Relaxed structures from a DFT study of gaseous Ta(O)Me3; name: trimethyloxotantalum

They can include metastable forms and fragments. An ion may have rearranged or come apart. Learned potentials proposed many of the starting structures.

The cation of Ta(O)Me3 (3 C, 9 H, 1 O and 1 Ta atoms, charge +1, doublet), relaxed in ωB97X-D3(BJ):
14
pbc="F F F"
Ta 0.271 0.226 -0.215
O 1.083 1.249 -1.278
C -1.155 1.495 0.666
H -0.656 2.343 1.169
H -1.782 0.942 1.389
H -1.804 1.922 -0.118
C -0.841 -1.009 -1.503
H -1.443 -1.736 -0.929
H -0.17 -1.541 -2.202
H -1.518 -0.388 -2.116
C 1.924 -0.84 1.234
H 1.796 -1.901 0.971
H 2.688 -0.251 0.698
H 1.607 -0.511 2.234

The anion of Ta(O)Me3 (3 C, 9 H, 1 O and 1 Ta atoms, charge -1, doublet), relaxed in ωB97X-D3(BJ):
14
pbc="F F F"
Ta 0.555 0.438 -0.2
O 1.405 1.709 -1.059
C -1.348 1.336 0.553
H -1.252 2.262 1.15
H -1.799 0.57 1.221
H -2.095 1.53 -0.245
C -0.757 -0.874 -1.473
H -1.605 -1.296 -0.894
H -0.247 -1.719 -1.98
H -1.203 -0.247 -2.27
C 1.882 -0.76 1.144
H 1.379 -1.442 1.854
H 2.512 -1.389 0.477
H 2.572 -0.117 1.722
